Relaxed structures from a DFT study of the Ga vacancy at the threading mixed (a+c) dislocation in GaN (P63mc)

They can include metastable forms and reference structures, such as a clean host or a free molecule. Learned potentials proposed many of the starting structures, and made any amorphous part.

The defect in the dipole's cell (Ga335N336, charge +2, net moment 1 μB), relaxed in r2SCAN:
671
Lattice="19.2073 -19.3712 2.4399 18.9034 19.3712 -3.2153 0 0 10.3674" pbc="T T T"
N 16.967 11.971 -1.877
N 15.497 14.801 -1.859
N 24.869 9.226 -1.827
N 23.344 11.988 -1.766
N 21.729 9.205 -1.738
N 20.177 11.975 -1.749
N 18.723 14.761 -1.676
Ga 13.682 10.143 -1.562
N 21.917 14.757 -1.637
N 20.603 17.532 -1.457
N 17.412 17.571 -1.484
Ga 28.052 7.492 -1.336
Ga 16.907 10.099 -1.274
Ga 26.456 10.173 -1.305
Ga 15.351 12.914 -1.337
Ga 29.749 4.897 -1.238
Ga 24.936 12.917 -1.158
Ga 18.571 7.34 -1.119
Ga 24.938 7.423 -1.107
Ga 20.128 10.124 -1.129
Ga 23.311 10.154 -1.135
Ga 18.578 12.889 -1.135
Ga 21.776 12.902 -1.078
Ga 26.694 4.723 -0.966
Ga 21.785 7.381 -1.038
Ga 17.148 15.689 -1.031
Ga 20.351 15.667 -0.952
Ga 20.378 4.608 -0.877
Ga 23.567 4.644 -0.87
Ga 32.085 1.395 -0.785
Ga 19.051 18.446 -0.753
Ga 35.271 0.973 -0.714
Ga 28.573 2.104 -0.697
Ga 19.158 1.821 -0.6
Ga 22.317 1.863 -0.594
Ga 25.464 1.912 -0.628
Ga 34.115 3.818 -0.368
N 32.46 4.753 -0.423
Ga 21.07 -0.93 -0.282
Ga 24.23 -0.894 -0.304
Ga 27.372 -0.815 -0.337
N 7.054 4.633 -0.303
Ga 12.852 0.546 -0.128
N 10.333 4.566 -0.125
N 8.849 7.385 -0.081
Ga 26.216 -3.645 0.014
Ga 9.863 0.844 0.023
Ga 3.532 0.915 0.02
Ga 6.704 0.912 0.024
N 31.323 -4.419 0.097
N 10.521 10.193 0.084
Ga 29.483 -3.581 0.21
Ga 5.412 3.692 0.234
N 12.114 7.311 0.211
Ga 16.802 -3.793 0.312
Ga 8.627 3.663 0.315
N 13.691 4.404 0.397
Ga 7.191 6.463 0.43
N 13.728 10.156 0.411
Ga 11.907 3.577 0.545
Ga 10.417 6.407 0.626
N 15.34 7.263 0.596
N 28.057 7.426 0.606
N 26.434 10.167 0.641
N 15.387 12.939 0.631
Ga 31.276 -6.321 0.708
N 12.207 -4.751 0.737
Ga 31.328 3.693 0.713
N 29.769 4.705 0.741
N 16.931 10.101 0.692
Ga 15.4 -6.578 0.823
N 18.591 7.315 0.845
N 24.943 7.402 0.84
N 20.134 10.122 0.829
N 23.303 10.155 0.815
N 18.581 12.904 0.826
N 24.904 12.938 0.791
N 10.643 -7.418 0.916
N 33.45 -1.722 0.901
N 21.797 7.363 0.917
Ga 12.08 9.192 0.855
N 21.759 12.919 0.876
N 17.136 15.715 0.93
N 17.162 4.494 0.953
N 26.716 4.671 0.988
Ga 13.673 6.28 1.012
N 20.323 15.696 1.004
N 31.915 1.945 1.147
N 20.408 4.574 1.085
N 23.589 4.616 1.085
Ga 29.679 6.566 1.128
Ga 13.707 12.027 1.057
Ga 13.858 -4.033 1.18
Ga 33.125 -3.636 1.164
Ga 15.287 9.157 1.187
Ga 28.044 9.264 1.153
N 19.025 18.485 1.199
N 7.553 -7.385 1.276
Ga 12.28 -6.569 1.347
N 9.223 -4.657 1.285
N 30.316 -0.582 1.321
N 35.22 1.028 1.252
N 25.492 1.878 1.326
N 28.61 2.022 1.255
Ga 16.945 11.961 1.343
N 16.022 1.621 1.368
N 19.183 1.775 1.359
N 22.346 1.831 1.362
Ga 16.972 6.393 1.422
Ga 18.527 9.187 1.418
Ga 24.899 9.242 1.411
Ga 15.466 14.772 1.368
N 6.155 -4.608 1.508
Ga 26.546 6.523 1.459
Ga 21.735 9.218 1.492
Ga 20.165 11.967 1.477
Ga 23.345 11.985 1.468
Ga 18.704 14.735 1.546
Ga 10.691 -9.216 1.551
N 11.193 -1.981 1.573
N 27.382 -0.849 1.617
Ga 15.665 3.49 1.632
N 34.163 3.898 1.614
Ga 20.22 6.444 1.584
Ga 23.408 6.475 1.591
Ga 21.898 14.741 1.592
N 4.877 -1.834 1.749
N 8.044 -1.848 1.685
N 14.759 -1.373 1.707
N 17.912 -1.061 1.729
N 21.094 -0.967 1.675
N 24.256 -0.925 1.651
Ga 35.088 -0.865 1.683
Ga 28.318 3.861 1.704
Ga 17.417 17.528 1.736
Ga 9.16 -6.494 1.811
N 12.831 0.57 1.802
Ga 18.854 3.648 1.775
Ga 22.046 3.697 1.817
Ga 25.204 3.739 1.777
Ga 20.584 17.509 1.77
Ga 10.827 -3.818 1.86
N 23.037 -3.716 1.941
Ga 32.004 -1.034 1.902
N 19.876 -3.752 2.015
N 26.244 -3.679 1.976
N 3.554 0.938 1.976
N 6.732 0.938 1.979
N 9.882 0.88 1.977
Ga 27.117 1.02 2.035
Ga 30.237 1.236 1.961
Ga 33.742 2.063 2.019
N 19.863 -14.726 2.125
N 23.038 -14.733 2.085
Ga 7.753 -3.705 2.144
N 29.495 -3.557 2.144
Ga 17.687 0.823 2.121
Ga 20.82 0.906 2.102
Ga 23.97 0.945 2.085
N 16.751 -14.639 2.247
N 21.605 -11.986 2.225
N 24.808 -11.978 2.223
N 23.258 -9.232 2.233
N 21.62 -6.491 2.171
N 24.816 -6.467 2.155
N 16.77 -3.879 2.25
N 5.444 3.713 2.192
N 20.08 -9.248 2.323
N 26.48 -9.209 2.3
N 28.059 -6.412 2.306
Ga 4.619 -3.693 2.254
Ga 29.007 -1.702 2.345
Ga 14.655 0.577 2.256
N 8.665 3.693 2.278
N 18.446 -11.965 2.364
N 18.468 -6.538 2.354
Ga 19.568 -1.888 2.444
Ga 22.727 -1.847 2.393
Ga 25.884 -1.804 2.386
Ga 12.873 -1.394 2.408
Ga 9.686 -1.001 2.385
Ga 6.497 -0.93 2.443
N 7.218 6.481 2.391
Ga 19.56 -18.455 2.471
Ga 16.4 -2.031 2.534
Ga 3.321 -0.927 2.466
N 11.944 3.586 2.507
N 16.919 -9.253 2.582
Ga 32.831 4.828 2.605
N 10.457 6.422 2.594
Ga 18.29 -15.676 2.737
Ga 21.438 -15.689 2.671
N 15.287 -11.93 2.665
N 31.347 -6.32 2.688
Ga 21.496 -4.629 2.68
Ga 24.671 -4.594 2.657
Ga 11.548 1.694 2.705
Ga 1.995 1.841 2.688
Ga 5.177 1.847 2.686
Ga 8.359 1.816 2.712
Ga 23.198 -12.914 2.814
Ga 23.234 -7.38 2.823
N 15.335 -6.551 2.762
Ga 18.393 -4.686 2.848
Ga 27.929 -4.512 2.774
N 12.119 9.184 2.828
Ga 20.032 -12.924 2.879
Ga 21.683 -10.16 2.901
Ga 24.863 -10.134 2.885
Ga 20.086 -7.414 2.926
Ga 26.44 -7.339 2.882
Ga 7.073 4.609 2.919
Ga 28.077 -10.124 3.018
N 13.773 -9.224 3.005
N 13.723 -3.781 3.002
N 13.743 6.289 2.991
N 13.723 12.049 3.03
Ga 16.901 -12.875 3.076
Ga 18.539 -10.163 3.069
Ga 29.678 -7.29 3.124
N 33.143 -3.583 3.127
Ga 10.34 4.527 3.087
N 29.606 6.453 3.073
Ga 8.838 7.371 3.136
N 27.997 9.222 3.094
N 12.149 -11.869 3.242
Ga 16.966 -7.44 3.212
N 15.318 9.157 3.16
N 12.212 -6.513 3.288
Ga 15.324 -4.718 3.323
Ga 10.487 10.18 3.295
N 16.96 11.983 3.31
N 15.47 14.841 3.343
Ga 15.4 -10.142 3.4
Ga 31.428 -4.477 3.363
N 17 6.37 3.388
N 26.507 6.481 3.399
Ga 12.078 7.288 3.421
N 18.541 9.184 3.38
N 21.732 9.205 3.446
N 24.876 9.22 3.357
N 20.177 11.975 3.435
N 23.346 11.985 3.418
Ga 13.77 -12.781 3.477
N 10.631 -9.19 3.49
N 20.214 6.42 3.542
N 23.386 6.442 3.542
N 18.723 14.762 3.509
N 21.918 14.756 3.547
N 35.093 -0.826 3.63
N 15.565 3.516 3.558
N 28.336 3.831 3.647
Ga 13.77 4.422 3.646
Ga 13.684 10.147 3.623
Ga 13.841 -7.435 3.669
N 32.038 -0.726 3.692
N 18.808 3.621 3.733
N 25.182 3.697 3.731
N 20.61 17.533 3.727
N 17.433 17.572 3.696
N 9.104 -6.454 3.753
N 10.738 -3.733 3.801
N 22.011 3.66 3.774
N 31.609 3.957 3.84
Ga 15.31 7.28 3.806
Ga 28.104 7.438 3.824
Ga 15.342 12.937 3.845
Ga 12.263 -10.087 3.891
N 30.222 1.309 3.884
Ga 16.905 10.106 3.909
Ga 26.471 10.155 3.878
Ga 12.355 -4.721 3.98
N 23.924 0.901 4.039
N 27.085 0.981 3.988
N 33.76 2.091 3.955
Ga 23.318 10.151 4.048
Ga 18.577 12.891 4.05
Ga 24.941 12.91 4.025
N 7.697 -3.657 4.091
N 17.634 0.792 4.07
N 20.771 0.863 4.055
Ga 29.91 4.781 4.141
Ga 18.573 7.342 4.065
Ga 21.792 7.381 4.146
Ga 24.957 7.418 4.077
Ga 20.13 10.124 4.055
Ga 21.778 12.901 4.106
Ga 17.147 15.696 4.15
Ga 10.708 -7.403 4.159
N 4.577 -3.659 4.206
Ga 33.477 -1.725 4.194
N 14.62 0.554 4.189
Ga 17.119 4.553 4.167
Ga 26.72 4.726 4.23
Ga 20.351 15.668 4.231
N 22.68 -1.892 4.347
N 25.849 -1.848 4.341
N 28.988 -1.744 4.29
N 12.825 -1.324 4.344
N 9.638 -0.952 4.346
Ga 20.383 4.61 4.309
Ga 23.579 4.645 4.317
N 19.562 -18.425 4.43
N 19.516 -1.936 4.399
N 3.28 -0.89 4.42
N 6.449 -0.887 4.399
Ga 19.062 18.451 4.43
Ga 7.582 -7.392 4.517
Ga 9.247 -4.683 4.528
N 16.396 -2.105 4.484
Ga 35.237 0.969 4.471
Ga 31.914 1.966 4.538
Ga 28.578 2.076 4.475
N 32.65 4.844 4.546
N 21.465 -15.669 4.626
N 21.449 -4.663 4.632
N 24.649 -4.624 4.617
Ga 30.398 -0.527 4.624
Ga 15.997 1.713 4.589
Ga 19.159 1.822 4.584
N 1.954 1.878 4.643
N 5.138 1.883 4.641
Ga 22.319 1.864 4.591
Ga 25.469 1.911 4.558
N 18.319 -15.653 4.689
Ga 6.146 -4.626 4.743
N 27.929 -4.555 4.745
N 11.491 1.778 4.666
N 8.326 1.859 4.67
N 20.033 -12.906 4.831
N 23.213 -12.898 4.769
N 24.872 -10.13 4.843
N 23.217 -7.391 4.778
N 26.447 -7.351 4.845
N 18.317 -4.734 4.793
Ga 11.144 -2.061 4.803
N 21.672 -10.155 4.852
N 20.043 -7.426 4.873
Ga 8.009 -1.879 4.911
Ga 14.743 -1.276 4.945
Ga 21.073 -0.928 4.902
Ga 24.234 -0.893 4.88
Ga 27.38 -0.814 4.859
Ga 34.196 3.779 4.873
N 7.055 4.632 4.881
N 16.89 -12.835 5.02
N 18.508 -10.15 5.014
N 28.105 -10.123 4.984
Ga 4.848 -1.857 4.977
Ga 17.898 -0.993 4.951
N 29.719 -7.3 5.097
Ga 12.852 0.546 5.056
N 10.333 4.566 5.059
N 8.849 7.384 5.103
Ga 18.016 -17.508 5.171
N 16.898 -7.454 5.155
Ga 19.871 -3.711 5.248
Ga 23.018 -3.683 5.168
Ga 26.221 -3.641 5.197
Ga 9.863 0.844 5.207
Ga 3.53 0.915 5.202
Ga 6.703 0.912 5.207
Ga 23.077 -14.758 5.314
N 15.351 -10.127 5.342
N 15.203 -4.793 5.261
N 31.336 -4.402 5.295
N 10.521 10.192 5.267
Ga 19.929 -14.762 5.36
N 13.733 -12.746 5.417
Ga 24.82 -11.985 5.449
Ga 21.625 -6.465 5.403
Ga 24.801 -6.441 5.381
Ga 29.503 -3.567 5.391
Ga 5.414 3.691 5.419
N 12.115 7.312 5.395
Ga 16.874 -14.684 5.501
Ga 21.641 -11.997 5.458
Ga 23.267 -9.223 5.463
Ga 26.467 -9.203 5.521
Ga 28.024 -6.392 5.523
Ga 16.804 -3.789 5.494
Ga 8.628 3.663 5.499
Ga 18.513 -11.978 5.602
Ga 20.115 -9.238 5.56
N 13.763 -7.456 5.609
Ga 18.499 -6.506 5.594
N 13.691 4.405 5.58
Ga 7.191 6.462 5.614
N 13.727 10.161 5.596
Ga 11.908 3.577 5.729
N 12.197 -10.106 5.83
Ga 16.985 -9.253 5.823
Ga 10.417 6.408 5.809
N 15.34 7.265 5.779
N 28.061 7.434 5.761
N 26.435 10.169 5.821
N 15.377 12.954 5.812
Ga 15.402 -11.934 5.912
Ga 31.281 -6.315 5.897
N 12.207 -4.749 5.921
N 16.928 10.107 5.875
Ga 15.402 -6.572 6.006
N 18.592 7.317 6.029
N 24.956 7.4 6.024
Ga 12.081 9.193 6.038
N 20.134 10.122 6.012
N 23.305 10.154 5.999
N 18.578 12.907 6.01
N 24.903 12.938 5.974
N 10.644 -7.42 6.099
N 33.472 -1.639 6.142
N 17.165 4.495 6.137
N 30.092 4.728 6.11
N 21.803 7.362 6.101
N 21.758 12.918 6.06
N 17.129 15.722 6.11
Ga 13.848 -9.245 6.248
N 26.779 4.681 6.169
Ga 13.673 6.281 6.196
Ga 13.7 12.035 6.24
N 20.32 15.697 6.188
N 20.417 4.574 6.269
N 23.615 4.615 6.271
Ga 29.683 6.588 6.292
Ga 28.046 9.265 6.328
Ga 13.858 -4.03 6.363
Ga 33.106 -3.538 6.384
N 35.269 1.041 6.434
N 32.071 1.502 6.444
N 28.612 2.032 6.408
Ga 15.285 9.159 6.371
N 19.021 18.486 6.385
Ga 12.269 -11.877 6.491
N 7.56 -7.398 6.46
Ga 12.28 -6.566 6.53
N 9.223 -4.658 6.469
N 19.186 1.775 6.543
N 22.351 1.832 6.546
N 25.504 1.879 6.51
Ga 16.94 11.967 6.524
Ga 15.454 14.785 6.541
N 30.306 -0.594 6.557
N 16.024 1.621 6.552
Ga 16.973 6.394 6.605
Ga 26.567 6.528 6.644
Ga 18.526 9.189 6.601
Ga 24.903 9.241 6.594
Ga 10.698 -9.215 6.738
N 6.157 -4.613 6.692
Ga 21.737 9.217 6.675
Ga 20.163 11.968 6.66
Ga 23.345 11.985 6.651
Ga 18.698 14.738 6.729
N 11.194 -1.98 6.757
N 24.259 -0.923 6.835
N 27.388 -0.848 6.811
Ga 15.67 3.49 6.817
Ga 28.442 3.884 6.825
N 33.978 3.895 6.777
Ga 20.224 6.445 6.767
Ga 23.417 6.474 6.773
Ga 21.896 14.741 6.776
N 4.88 -1.836 6.933
N 8.045 -1.848 6.869
N 14.76 -1.372 6.89
N 17.914 -1.06 6.913
N 21.095 -0.966 6.859
Ga 35.133 -0.846 6.874
Ga 17.409 17.529 6.923
Ga 9.161 -6.496 6.994
Ga 10.826 -3.818 7.044
Ga 32.136 -0.504 6.958
N 12.832 0.57 6.986
Ga 18.86 3.649 6.958
Ga 22.062 3.698 6.999
Ga 25.248 3.744 6.957
Ga 20.581 17.509 6.953
N 17.977 -17.468 7.124
N 23.04 -3.714 7.125
Ga 30.214 1.29 7.135
N 19.878 -3.751 7.199
N 26.249 -3.68 7.16
N 3.557 0.941 7.159
N 6.732 0.938 7.162
N 9.882 0.88 7.16
Ga 27.133 1.031 7.222
Ga 33.767 2.057 7.198
Ga 32.126 4.619 7.161
N 19.875 -14.728 7.311
N 23.041 -14.733 7.269
N 24.816 -6.467 7.339
Ga 7.754 -3.706 7.328
N 29.514 -3.594 7.341
Ga 17.689 0.824 7.305
Ga 20.823 0.908 7.286
Ga 23.977 0.949 7.268
N 16.798 -14.635 7.438
N 21.608 -11.986 7.409
N 24.809 -11.978 7.407
N 23.259 -9.232 7.417
N 21.622 -6.489 7.354
N 16.773 -3.876 7.432
Ga 4.62 -3.695 7.437
Ga 14.655 0.577 7.44
N 5.435 3.715 7.377
N 18.456 -11.96 7.546
N 20.083 -9.245 7.507
N 26.479 -9.211 7.483
N 18.47 -6.536 7.538
N 28.056 -6.418 7.488
Ga 29.041 -1.716 7.505
N 8.662 3.693 7.462
Ga 19.569 -1.887 7.628
Ga 22.729 -1.845 7.576
Ga 25.889 -1.801 7.568
Ga 12.874 -1.394 7.592
Ga 9.686 -1.001 7.569
Ga 3.325 -0.926 7.65
Ga 6.498 -0.93 7.626
N 7.215 6.48 7.574
Ga 19.552 -18.455 7.652
Ga 16.402 -2.029 7.717
N 11.943 3.586 7.691
N 16.925 -9.249 7.767
Ga 24.673 -4.593 7.84
N 10.456 6.421 7.777
Ga 18.312 -15.685 7.941
Ga 21.444 -15.692 7.86
N 15.31 -11.919 7.852
N 15.34 -6.546 7.945
N 31.343 -6.313 7.871
Ga 21.498 -4.628 7.864
Ga 11.549 1.693 7.888
Ga 1.999 1.843 7.872
Ga 5.178 1.848 7.87
Ga 8.359 1.816 7.895
Ga 23.2 -12.915 7.999
Ga 23.235 -7.379 8.007
Ga 18.394 -4.684 8.033
Ga 27.926 -4.52 7.958
N 12.117 9.182 8.011
Ga 20.037 -12.924 8.065
Ga 21.684 -10.16 8.086
Ga 24.863 -10.135 8.069
Ga 20.087 -7.413 8.111
Ga 26.438 -7.342 8.065
Ga 7.069 4.609 8.103
Ga 28.076 -10.124 8.201
N 13.784 -9.214 8.187
N 13.725 -3.778 8.186
N 13.741 6.288 8.175
N 29.519 6.574 8.226
N 13.723 12.043 8.214
Ga 16.919 -12.875 8.269
Ga 18.542 -10.161 8.256
Ga 29.676 -7.291 8.305
N 33.106 -3.532 8.342
Ga 10.339 4.527 8.271
Ga 8.836 7.369 8.319
N 15.317 9.154 8.343
N 27.973 9.253 8.272
N 12.167 -11.831 8.421
Ga 16.968 -7.438 8.399
N 12.213 -6.509 8.471
Ga 15.326 -4.714 8.506
Ga 31.363 -4.45 8.512
Ga 10.485 10.176 8.479
Ga 15.406 -10.136 8.598
N 16.999 6.369 8.572
N 26.488 6.49 8.59
Ga 12.077 7.286 8.604
N 18.542 9.18 8.563
Ga 13.782 -12.748 8.666
N 10.635 -9.181 8.676
N 15.564 3.515 8.742
N 20.21 6.418 8.725
N 23.374 6.442 8.724
N 35.089 -0.82 8.822
N 28.264 3.81 8.759
Ga 13.769 4.42 8.829
Ga 13.846 -7.427 8.852
N 9.103 -6.451 8.937
N 32.1 -0.494 8.92
N 18.805 3.619 8.916
N 25.161 3.694 8.909
N 31.516 4.161 8.918
N 10.738 -3.732 8.985
N 22.003 3.657 8.955
Ga 15.309 7.278 8.989
Ga 12.272 -10.064 9.086
N 30.19 1.316 9.065
N 33.798 2.1 9.142
Ga 12.356 -4.717 9.164
N 20.769 0.86 9.239
N 23.922 0.898 9.222
N 27.088 0.987 9.179
Ga 10.708 -7.395 9.344
N 7.696 -3.656 9.274
Ga 33.436 -1.728 9.308
N 17.633 0.79 9.254
N 4.576 -3.659 9.389
N 14.62 0.553 9.373
Ga 17.117 4.553 9.35
N 22.678 -1.894 9.53
N 25.844 -1.852 9.524
N 28.974 -1.785 9.462
N 12.824 -1.324 9.528
N 9.638 -0.951 9.53
N 19.573 -18.417 9.611
N 19.514 -1.939 9.583
N 3.279 -0.889 9.604
N 6.448 -0.887 9.582
Ga 7.582 -7.391 9.699
Ga 9.246 -4.681 9.712
N 16.394 -2.108 9.668
N 21.44 -15.664 9.814
N 21.445 -4.667 9.816
N 24.644 -4.626 9.8
Ga 30.331 -0.539 9.752
Ga 15.997 1.712 9.773
N 11.491 1.778 9.85
N 1.957 1.878 9.828
N 5.139 1.884 9.826
N 18.247 -15.638 9.893
Ga 6.145 -4.626 9.926
N 27.917 -4.567 9.927
N 8.326 1.86 9.853
N 20.017 -12.906 10.015
N 23.205 -12.898 9.954
N 21.666 -10.157 10.037
N 24.868 -10.132 10.027
N 23.213 -7.394 9.961
N 26.443 -7.356 10.029
N 18.313 -4.741 9.978
Ga 11.144 -2.06 9.987
N 20.038 -7.432 10.058
Ga 8.008 -1.879 10.095
Ga 14.742 -1.277 10.129
Ga 17.896 -0.995 10.135
N 16.859 -12.853 10.205
N 18.497 -10.163 10.2
N 28.102 -10.125 10.168
Ga 4.847 -1.857 10.161
N 16.889 -7.473 10.342
N 29.715 -7.306 10.28
Ga 18.027 -17.504 10.354
N 15.202 -4.798 10.445
Ga 19.867 -3.715 10.432
Ga 23.014 -3.686 10.352
Ga 19.885 -14.76 10.544
Ga 23.063 -14.758 10.497
N 15.329 -10.177 10.538
N 13.674 -12.869 10.618
Ga 21.63 -12 10.642
Ga 24.815 -11.987 10.633
Ga 23.262 -9.225 10.646
Ga 21.62 -6.469 10.587
Ga 24.798 -6.443 10.564
Ga 16.718 -14.697 10.676
Ga 20.104 -9.246 10.744
Ga 26.464 -9.206 10.705
Ga 28.02 -6.399 10.708
Ga 18.485 -11.995 10.788
N 13.762 -7.464 10.793
Ga 18.491 -6.517 10.778
N 12.193 -10.112 11.024
Ga 16.963 -9.281 11.007
Ga 15.327 -12.021 11.088
Ga 13.845 -9.257 11.433
Ga 12.266 -11.898 11.662
N 17.992 -17.467 12.312
